Relaxed structures from a DFT study of an adlayer of CH3 on Si-terminated HfSi(210) (axes b < c < a)

They can include metastable forms and reference structures, such as a clean host or a free molecule. Learned potentials proposed many of the starting structures, and made any amorphous part.

A slab (C13H39Hf24Si24), relaxed in rev-vdW-DF2 with the first 20 atoms held:
100
Lattice="11.48 0 0 -4.7718 9.3161 0 0 0 22.5" pbc="T T F"
Si 0.788 1.233 6
Si 4.815 4.577 6
Si -1.598 5.891 6
Si 2.429 9.235 6
Hf 9.566 1.217 6.156
Hf 3.223 2.393 6.156
Hf 7.18 5.875 6.156
Hf 0.837 7.051 6.156
Hf 6.514 2.595 6.669
Hf 0.172 3.771 6.669
Hf 4.129 7.253 6.669
Hf -2.214 8.428 6.669
Si 4.923 0.411 6.825
Si 8.95 3.754 6.825
Si 2.537 5.069 6.825
Si 6.564 8.412 6.825
Si 2.329 3.303 8.543
Si 7.395 4.618 8.543
Si -0.057 7.961 8.543
Si 5.009 9.276 8.543
Hf 0.762 1.101 8.714
Hf 4.694 4.651 8.701
Hf -1.609 5.755 8.703
Hf 2.304 9.293 8.701
Hf 9.202 2.472 9.243
Hf 1.651 6 9.228
Hf 6.801 7.165 9.24
Hf 4.044 1.33 9.32
Si 6.467 2.534 9.306
Si 0.07 3.806 9.388
Si 4.109 7.157 9.391
Si -2.3 8.459 9.412
Si -2.549 6.703 11.022
Si -0.078 2.011 11.105
Si 4.891 3.445 11.083
Si 2.608 7.985 11.062
Hf 2.206 3.554 11.22
Hf 7.464 4.407 11.207
Hf 5.09 9.129 11.181
Hf -0.108 8.19 11.318
Hf 6.77 1.301 11.569
Hf -0.765 4.776 11.828
Hf 1.623 0.015 11.911
Hf 4.388 5.965 11.884
Si 9.27 2.428 12.111
Si 3.93 1.625 12.216
Si 1.674 6.141 12.333
H 6.087 5.138 12.666
H 7.755 5.911 12.81
H 1.699 2.905 13.142
H 4.15 9.14 13.091
C 0.946 3.728 13.241
C 6.698 5.934 13.192
H -0.853 7.355 13.155
C 7.007 3.098 13.257
C -1.453 8.296 13.267
C 1.317 9.311 13.331
Si 6.484 7.824 13.425
H 0.859 8.324 13.435
H -2.431 7.845 13.532
H 0.074 3.151 13.569
H 6.044 3.505 13.554
H 3.862 7.465 13.62
C 4.611 8.272 13.627
H 2.365 9.086 13.59
H 6.987 2.067 13.663
H 7.772 3.577 13.877
C 9.533 2.049 14.008
H 10.451 1.468 14.092
C 4.047 2.014 14.111
H 1.257 4.304 14.11
C -1.473 5.191 14.051
C 4.172 5.174 14.121
H 5.672 0.565 14.166
C 1.335 0.771 14.168
H 6.729 5.484 14.192
H -1.083 8.805 14.16
H 3.266 4.601 14.322
H 8.993 4.818 14.266
C 1.543 6.517 14.285
H 8.717 1.449 14.427
H 1.71 1.774 14.376
H 5.024 2.368 14.439
H 3.329 2.798 14.358
H 4.993 4.52 14.442
H -1.519 6.24 14.372
H 0.309 0.808 14.546
H 9.633 2.955 14.612
H 0.514 6.767 14.571
H 2.197 7.335 14.594
H 3.78 1.139 14.709
H 4.607 8.627 14.673
H -0.812 4.704 14.789
H 1.861 0.123 14.882
H 1.842 5.654 14.882
H 4.176 5.994 14.858
C 6.846 7.668 15.322
H -3.606 7.319 15.512
H 6.154 6.905 15.714
H 6.686 8.598 15.88

A slab (C13H39Hf24Si24), relaxed in rev-vdW-DF2 with the first 20 atoms held:
100
Lattice="11.48 0 0 -4.7718 9.3161 0 0 0 22.5" pbc="T T F"
Si 0.788 1.233 6
Si 4.815 4.577 6
Si -1.598 5.891 6
Si 2.429 9.235 6
Hf 9.566 1.217 6.156
Hf 3.223 2.393 6.156
Hf 7.18 5.875 6.156
Hf 0.837 7.051 6.156
Hf 6.514 2.595 6.669
Hf 0.172 3.771 6.669
Hf 4.129 7.253 6.669
Hf -2.214 8.428 6.669
Si 4.923 0.411 6.825
Si 8.95 3.754 6.825
Si 2.537 5.069 6.825
Si 6.564 8.412 6.825
Si 2.329 3.303 8.543
Si 7.395 4.618 8.543
Si -0.057 7.961 8.543
Si 5.009 9.276 8.543
Hf 0.762 1.101 8.714
Hf 4.693 4.651 8.702
Hf -1.609 5.755 8.702
Hf 2.303 9.293 8.7
Hf 9.201 2.471 9.243
Hf 1.651 5.999 9.228
Hf 6.801 7.165 9.241
Hf 4.044 1.329 9.32
Si 6.467 2.535 9.306
Si 0.069 3.805 9.389
Si 4.109 7.157 9.391
Si -2.3 8.459 9.412
Si -2.549 6.703 11.022
Si -0.08 2.01 11.104
Si 4.89 3.445 11.085
Si 2.606 7.985 11.06
Hf 2.205 3.552 11.22
Hf 7.464 4.407 11.208
Hf 5.089 9.129 11.18
Hf -0.108 8.189 11.318
Hf 6.769 1.3 11.568
Hf -0.766 4.775 11.829
Hf 1.623 0.016 11.909
Hf 4.389 5.966 11.885
Si 9.269 2.428 12.112
Si 3.931 1.624 12.217
Si 1.673 6.138 12.333
H 6.087 5.141 12.668
H 7.757 5.913 12.81
H 1.693 2.898 13.139
H 4.148 9.137 13.088
C 0.946 3.727 13.24
C 6.701 5.936 13.193
H -0.853 7.354 13.154
C 7.006 3.098 13.257
C -1.452 8.296 13.267
C 1.319 9.309 13.331
Si 6.483 7.825 13.424
H 0.861 8.322 13.432
H -2.431 7.846 13.53
H 0.07 3.155 13.57
H 6.044 3.508 13.554
H 3.856 7.458 13.606
C 4.607 8.264 13.62
H 2.367 9.084 13.591
H 6.981 2.067 13.661
H 7.772 3.573 13.879
C 9.53 2.043 14.009
H 10.445 1.457 14.091
C 4.049 2.013 14.112
H 1.263 4.299 14.11
C -1.474 5.19 14.052
C 4.173 5.173 14.121
H 5.673 0.56 14.167
C 1.339 0.772 14.168
H 6.732 5.487 14.194
H -1.083 8.805 14.16
H 3.269 4.595 14.319
H 8.995 4.809 14.27
C 1.542 6.514 14.286
H 8.71 1.447 14.427
H 1.721 1.772 14.377
H 5.026 2.368 14.438
H 3.331 2.796 14.359
H 4.996 4.523 14.445
H -1.53 6.24 14.37
H 0.312 0.817 14.544
H 9.634 2.947 14.616
H 0.513 6.765 14.571
H 2.196 7.333 14.596
H 3.784 1.138 14.71
H 4.596 8.612 14.668
H -0.807 4.712 14.79
H 1.858 0.119 14.882
H 1.842 5.651 14.881
H 4.169 5.993 14.858
C 6.839 7.674 15.323
H -3.613 7.331 15.518
H 6.148 6.912 15.716
H 6.674 8.606 15.877

A slab (C14H42Hf24Si24), relaxed in rev-vdW-DF2 with the first 20 atoms held:
104
Lattice="11.48 0 0 -4.7718 9.3161 0 0 0 22.5" pbc="T T F"
Si 0.788 1.233 6
Si 4.815 4.577 6
Si -1.598 5.891 6
Si 2.429 9.235 6
Hf 9.566 1.217 6.156
Hf 3.223 2.393 6.156
Hf 7.18 5.875 6.156
Hf 0.837 7.051 6.156
Hf 6.514 2.595 6.669
Hf 0.172 3.771 6.669
Hf 4.129 7.253 6.669
Hf -2.214 8.428 6.669
Si 4.923 0.411 6.825
Si 8.95 3.754 6.825
Si 2.537 5.069 6.825
Si 6.564 8.412 6.825
Si 2.329 3.303 8.543
Si 7.395 4.618 8.543
Si -0.057 7.961 8.543
Si 5.009 9.276 8.543
Hf 0.73 1.133 8.702
Hf 4.709 4.611 8.742
Hf -1.656 5.791 8.702
Hf 2.323 9.269 8.742
Hf 9.187 2.482 9.223
Hf 6.801 7.14 9.223
Hf 4.055 1.301 9.314
Hf 1.668 5.958 9.312
Si 6.503 2.472 9.383
Si 0.045 3.832 9.369
Si 4.117 7.13 9.383
Si -2.34 8.49 9.369
Si 5.023 3.228 11.041
Si 2.635 7.885 11.041
Si -0.234 2.149 11.08
Si -2.619 6.807 11.08
Hf 7.38 4.56 11.198
Hf 4.993 9.218 11.198
Hf 2.324 3.454 11.263
Hf -0.063 8.112 11.265
Hf 1.583 0.311 11.693
Hf -0.803 4.967 11.694
Hf 6.827 1.203 11.898
Hf 4.443 5.863 11.897
Si 9.165 2.764 12.292
Si 6.782 7.423 12.294
Si 3.973 1.191 12.579
Si 1.588 5.847 12.577
H 1.256 2.902 12.898
H -1.135 7.561 12.9
H 6.59 3.715 13.028
H 4.202 8.374 13.027
C 0.934 3.966 13.138
C -1.456 8.625 13.139
C 8.912 0.164 13.171
H 3.113 3.149 13.225
C 3.719 4.079 13.241
C 6.529 4.82 13.171
H 0.724 7.804 13.229
C 1.326 8.737 13.247
H 9.956 0.51 13.335
H -0.144 3.77 13.285
H 7.575 5.164 13.337
H -2.535 8.429 13.284
H 4.694 3.67 13.503
H 2.303 8.333 13.508
C 0.902 0.909 13.946
C -1.476 5.569 13.946
H 8.39 0.314 14.106
C 6.795 2.031 14.148
H 3.336 4.575 14.135
H 6.008 4.97 14.107
C 4.414 6.692 14.147
H 0.94 9.23 14.141
H -0.159 0.765 14.172
C 9.609 2.679 14.208
H 1.276 4.071 14.172
H -2.538 5.432 14.17
C 7.226 7.335 14.209
H -1.118 8.731 14.174
H 1.129 1.92 14.307
H -1.241 6.577 14.308
H 5.806 2.426 14.363
H -0.801 2.715 14.417
H 3.422 7.082 14.36
H -3.183 7.371 14.418
H 7.459 2.829 14.47
H 5.074 7.493 14.471
C 3.909 1.521 14.561
C 1.53 6.176 14.561
H 1.419 0.257 14.661
H 9.218 1.81 14.732
H 9.149 3.557 14.664
H -0.964 4.912 14.661
H 6.835 6.467 14.733
H 6.767 8.213 14.666
H 6.947 1.21 14.871
H 2.893 1.269 14.865
H 4.115 2.529 14.923
H 0.517 5.917 14.87
H 4.568 5.871 14.87
H 1.731 7.184 14.923
H 4.594 0.85 15.094
H 2.22 5.507 15.089

A slab (C14H42Hf24Si24), relaxed in rev-vdW-DF2 with the first 20 atoms held:
104
Lattice="11.48 0 0 -4.7718 9.3161 0 0 0 22.5" pbc="T T F"
Si 0.788 1.233 6
Si 4.815 4.577 6
Si -1.598 5.891 6
Si 2.429 9.235 6
Hf 9.566 1.217 6.156
Hf 3.223 2.393 6.156
Hf 7.18 5.875 6.156
Hf 0.837 7.051 6.156
Hf 6.514 2.595 6.669
Hf 0.172 3.771 6.669
Hf 4.129 7.253 6.669
Hf -2.214 8.428 6.669
Si 4.923 0.411 6.825
Si 8.95 3.754 6.825
Si 2.537 5.069 6.825
Si 6.564 8.412 6.825
Si 2.329 3.303 8.543
Si 7.395 4.618 8.543
Si -0.057 7.961 8.543
Si 5.009 9.276 8.543
Hf 0.731 1.126 8.703
Hf 4.708 4.605 8.748
Hf -1.655 5.784 8.703
Hf 2.322 9.263 8.748
Hf 9.182 2.479 9.223
Hf 6.797 7.137 9.223
Hf 4.052 1.313 9.292
Hf 1.666 5.971 9.293
Si 6.501 2.478 9.369
Si 0.053 3.824 9.383
Si 4.115 7.137 9.369
Si -2.333 8.482 9.383
Si 5.022 3.203 11.046
Si 2.635 7.861 11.046
Si -0.249 2.124 11.084
Si -2.635 6.782 11.084
Hf 7.347 4.538 11.199
Hf 4.961 9.197 11.199
Hf 2.339 3.397 11.277
Hf -0.047 8.055 11.277
Hf 1.573 0.297 11.702
Hf -0.813 4.954 11.703
Hf 6.786 1.187 11.926
Hf 4.4 5.845 11.925
Si 9.136 2.762 12.282
Si 6.75 7.42 12.281
Si 3.931 1.171 12.721
Si 1.545 5.83 12.72
H 1.295 2.889 12.921
H -1.092 7.547 12.922
H 6.531 3.714 13.049
H 4.146 8.372 13.049
C 0.906 3.933 13.145
C -1.48 8.591 13.145
C 8.853 0.159 13.185
H -0.17 3.678 13.216
C 3.757 3.887 13.187
C 6.468 4.817 13.184
H -2.556 8.336 13.216
C 1.371 8.544 13.187
H 9.889 0.513 13.37
H 4.656 3.32 13.441
H 7.503 5.171 13.369
H 2.269 7.978 13.442
H 6.333 0.229 13.673
H 3.947 4.888 13.672
H 2.992 3.527 13.88
H 0.606 8.185 13.88
C 0.922 0.902 13.95
C -1.463 5.56 13.95
H 8.32 0.3 14.117
H 5.935 4.959 14.117
H -0.149 0.81 14.155
C 6.727 2.034 14.242
C 9.575 2.673 14.201
H 1.159 4.014 14.208
H -2.535 5.468 14.156
C 4.341 6.692 14.242
C 7.19 7.33 14.201
H -1.228 8.673 14.208
H 1.206 1.89 14.333
H -1.179 6.548 14.333
H -0.835 2.704 14.413
H 7.465 2.803 14.441
H -3.22 7.361 14.413
H 5.08 7.461 14.441
H 5.783 2.499 14.511
H 3.398 7.157 14.511
H 1.398 0.209 14.653
C 3.925 1.384 14.705
H 9.181 1.809 14.73
H 9.122 3.557 14.654
H -0.987 4.867 14.653
C 1.54 6.041 14.704
H 6.796 6.466 14.729
H 6.737 8.214 14.654
H 6.895 1.27 15.028
H 4.51 5.928 15.028
H 4.684 0.715 15.133
H 2.946 1.058 15.064
H 4.103 2.379 15.117
H 2.299 5.373 15.131
H 0.561 5.716 15.063
H 1.718 7.037 15.117

A slab (C14H42Hf24Si24), relaxed in rev-vdW-DF2 with the first 20 atoms held:
104
Lattice="11.48 0 0 -4.7718 9.3161 0 0 0 22.5" pbc="T T F"
Si 0.788 1.233 6
Si 4.815 4.577 6
Si -1.598 5.891 6
Si 2.429 9.235 6
Hf 9.566 1.217 6.156
Hf 3.223 2.393 6.156
Hf 7.18 5.875 6.156
Hf 0.837 7.051 6.156
Hf 6.514 2.595 6.669
Hf 0.172 3.771 6.669
Hf 4.129 7.253 6.669
Hf -2.214 8.428 6.669
Si 4.923 0.411 6.825
Si 8.95 3.754 6.825
Si 2.537 5.069 6.825
Si 6.564 8.412 6.825
Si 2.329 3.303 8.543
Si 7.395 4.618 8.543
Si -0.057 7.961 8.543
Si 5.009 9.276 8.543
Hf 4.706 4.611 8.698
Hf -1.635 5.781 8.733
Hf 0.709 1.133 8.759
Hf 2.305 9.27 8.803
Hf 4.01 1.334 9.226
Hf 6.787 7.115 9.2
Hf 9.218 2.498 9.297
Hf 1.652 6.005 9.25
Si 4.101 7.178 9.311
Si 6.509 2.48 9.385
Si 0.103 3.796 9.377
Si -2.363 8.476 9.396
Si 5.04 3.3 11.043
Hf 2.34 3.458 11.176
Hf 7.34 4.631 11.172
Si -2.542 6.742 11.174
Si 2.506 7.822 11.165
Hf -0.228 8.09 11.232
Hf 4.967 9.189 11.221
Si -0.125 2.18 11.263
Hf -0.73 4.894 11.638
Hf 4.43 5.834 11.591
Hf 1.626 0.221 11.861
Hf 6.883 1.175 11.95
Si 4.164 1.376 11.976
Si 6.766 7.293 12.146
Si 9.047 2.872 12.217
H 1.728 5.672 12.931
C 2.646 5.088 13.022
C 1.586 8.145 12.954
H 0.628 7.62 13.158
H 4.338 8.268 13.214
C 8.874 0.044 13.303
C 5.722 4.733 13.25
H 2.247 2.513 13.425
H 6.799 4.462 13.391
C -1.385 8.41 13.389
C 3.273 2.112 13.537
H 3.359 5.825 13.487
H 2.306 7.565 13.541
H 1.479 9.102 13.524
H 9.798 0.565 13.593
H 5.198 3.834 13.576
H 0.088 6.075 13.704
H -1.508 7.376 13.726
H -2.341 8.87 13.726
H 3.909 2.909 13.93
H 0.093 4.273 13.891
H 2.519 4.392 13.864
C 0.732 0.808 14.038
H 0.479 1.88 14.045
H -1.474 5.215 13.97
H 5.542 5.498 14.022
H -0.658 8.909 14.05
C 7.149 7.106 14.065
H 8.201 0.116 14.153
C 9.254 2.834 14.163
C -0.392 5.22 14.202
H 11.299 0.273 14.322
H 3.178 1.358 14.323
C 6.338 1.609 14.285
H 7.567 6.117 14.295
H -3.632 7.856 14.427
H 6.483 2.676 14.505
H -1.189 2.785 14.508
H 8.789 3.764 14.524
H 5.315 1.373 14.612
H 8.706 2.015 14.627
H 6.217 7.244 14.636
H 1.416 0.662 14.898
H 6.98 1.076 15.011
H 2.115 6.501 15.885
H 0.838 7.743 15.943
Si -0.139 5.439 16.092
H 1.399 3.486 16.323
C 1.157 6.773 16.357
H -2.141 6.894 16.408
H -0.272 3.009 16.689
H -2.549 5.186 16.697
C 0.467 3.815 16.81
C -1.775 5.955 16.85
H 1.345 6.915 17.433
H 0.674 3.926 17.886
H -1.668 6.112 17.935

A slab (C14H42Hf24Si24), relaxed in rev-vdW-DF2 with the first 20 atoms held:
104
Lattice="11.48 0 0 -4.7718 9.3161 0 0 0 22.5" pbc="T T F"
Si 0.788 1.233 6
Si 4.815 4.577 6
Si -1.598 5.891 6
Si 2.429 9.235 6
Hf 9.566 1.217 6.156
Hf 3.223 2.393 6.156
Hf 7.18 5.875 6.156
Hf 0.837 7.051 6.156
Hf 6.514 2.595 6.669
Hf 0.172 3.771 6.669
Hf 4.129 7.253 6.669
Hf -2.214 8.428 6.669
Si 4.923 0.411 6.825
Si 8.95 3.754 6.825
Si 2.537 5.069 6.825
Si 6.564 8.412 6.825
Si 2.329 3.303 8.543
Si 7.395 4.618 8.543
Si -0.057 7.961 8.543
Si 5.009 9.276 8.543
Hf 0.749 1.116 8.699
Hf 4.699 4.625 8.737
Hf -1.638 5.778 8.687
Hf 2.313 9.271 8.721
Hf 9.186 2.497 9.21
Hf 4.038 1.292 9.286
Hf 1.651 5.962 9.32
Si 6.496 2.483 9.367
Si 0.056 3.82 9.363
Si 4.082 7.14 9.39
Hf 6.757 7.173 9.398
Si -2.343 8.462 9.367
Si -0.189 2.1 11.038
Si 4.99 3.244 11.042
Si -2.6 6.758 11.053
Si 2.633 7.922 11.068
Hf 2.294 3.467 11.249
Hf 7.357 4.536 11.232
Hf 4.975 9.244 11.158
Hf -0.115 8.103 11.252
Hf 1.677 0.232 11.733
Hf -0.886 4.881 11.694
Hf 6.793 1.199 11.825
Hf 4.36 5.832 11.933
Si 9.12 2.587 12.246
Si 4.065 1.354 12.323
Si 6.58 7.49 12.373
Si 1.497 5.847 12.511
H 1.227 2.89 12.894
H -1.029 7.416 13.036
H 10.417 0.59 13.127
C 0.831 3.936 13.077
H 0.841 7.76 13.062
C -1.462 8.449 13.137
H 3.072 3.107 13.155
H -0.233 3.67 13.187
C 1.259 8.786 13.17
H 4.186 8.826 13.193
C 3.436 4.149 13.27
C 6.424 4.571 13.291
H -2.507 8.178 13.327
C 5.289 8.878 13.306
H 2.302 8.537 13.411
H 6.26 3.511 13.502
H 7.496 4.77 13.521
H 4.459 3.978 13.584
C 1.247 0.904 14.036
H 5.863 5.158 14.015
C -1.498 5.314 14.012
H -3.155 6.634 13.974
C 7.171 1.572 14.147
C 9.783 2.406 14.098
H 1.093 4.099 14.124
C 7.388 7.16 14.095
H -1.105 8.824 14.094
H 0.806 9.1 14.108
H -0.615 2.441 14.2
H 2.908 4.497 14.153
C 4.243 6.56 14.231
C 4.161 1.711 14.287
H 1.369 1.951 14.342
H -2.498 4.963 14.291
H -1.458 6.358 14.348
H 5.493 8.661 14.349
H 0.251 0.645 14.403
H 3.614 7.446 14.364
H 7.865 0.791 14.491
H 9.463 1.467 14.541
H 4.852 2.508 14.548
H 7.539 2.524 14.533
C 1.391 6.303 14.457
H -3.915 8.097 14.626
H 1.937 0.365 14.7
H 6.261 1.37 14.703
H 3.173 1.99 14.652
H 9.357 3.204 14.706
H -0.822 4.788 14.699
H 0.333 6.482 14.661
H 6.771 6.539 14.745
H 5.183 6.836 14.707
H 1.947 7.172 14.789
H 4.461 0.828 14.857
H 3.83 5.798 14.9
H 1.705 5.471 15.1
